Relaxed point defects in GdScO2 (R-3m)

Each is one defect in a periodic cell, named by the atoms that it adds and removes. Nearby atoms may have rearranged, and its site needn't be the most stable one. Unless it was free, the lattice is the bulk crystal's, which may come from another functional.

One interstitial Be atom (BeGd16O32Sc16), relaxed in r2SCAN with the lattice free:
65
Lattice="3.6358 -2.0999 -12.2219 -1.8175 -7.3504 12.2222 -5.4583 -5.2505 -12.2231" pbc="T T T"
Gd -3.59 -6.275 -18.081
O -1.74 -7.4 -17.331
Sc -3.586 -10.503 -15.27
Sc -1.785 -7.407 -15.272
O -3.628 -10.475 -13.264
O -1.838 -7.373 -13.268
O -0.004 -4.219 -13.285
Gd -3.626 -8.406 -12.158
Gd -1.809 -5.264 -12.244
O -3.61 -12.591 -11.167
O -3.622 -6.277 -11.177
O 0.007 -6.332 -11.177
O 1.821 -3.145 -11.235
O -1.791 -9.459 -11.147
Sc 1.805 -3.137 -9.26
Sc -5.437 -9.47 -9.167
Sc -3.614 -6.294 -9.174
Sc -0.004 -6.275 -9.16
Sc -3.662 -12.599 -9.148
Sc -1.787 -9.474 -9.127
O -5.408 -9.454 -7.16
O -3.605 -6.331 -7.17
O -1.375 -2.909 -7.234
O 1.401 -2.906 -7.23
O -3.705 -12.621 -7.118
O -1.779 -9.469 -7.093
O -0.016 -6.224 -7.131
Gd -5.401 -7.378 -6.161
Gd -3.659 -4.223 -6.217
Gd -3.631 -10.51 -6.066
Gd -1.805 -7.35 -6.117
Gd -0.037 -10.476 -5.869
Gd 0.006 -4.252 -5.861
O -1.805 -11.662 -5.104
O -5.545 -11.504 -5.095
O -3.665 -8.359 -5.115
O 0.094 -8.338 -5.096
O 1.898 -5.291 -5.108
O -1.896 -5.216 -5.084
O 0.001 -2.101 -4.93
Sc -1.921 -11.577 -3.068
Sc -5.407 -11.459 -3.056
Sc -3.632 -8.48 -3.084
Sc 0.057 -8.333 -3.06
Sc -1.857 -5.261 -3.048
Sc 0.031 -2.11 -2.966
O -3.631 -8.411 -1.071
O 0.025 -8.382 -1.059
O -5.435 -11.544 -1.049
O -1.801 -5.257 -1.048
O 0.032 -2.115 -0.967
Gd -1.806 -9.455 -0.057
Gd -7.253 -12.586 -0.022
Gd -5.445 -9.443 -0.018
Gd -3.636 -6.313 -0.043
Gd 0.021 -6.297 -0.014
Gd -1.819 -3.164 -0.017
O -3.623 -10.501 0.99
O -1.815 -7.356 0.985
O -0.01 -4.219 1.052
Sc -3.598 -10.492 2.964
Sc -1.812 -7.385 2.962
Be -1.804 -9.456 4.527
O -1.804 -7.853 4.986
Gd -1.802 -5.214 5.998
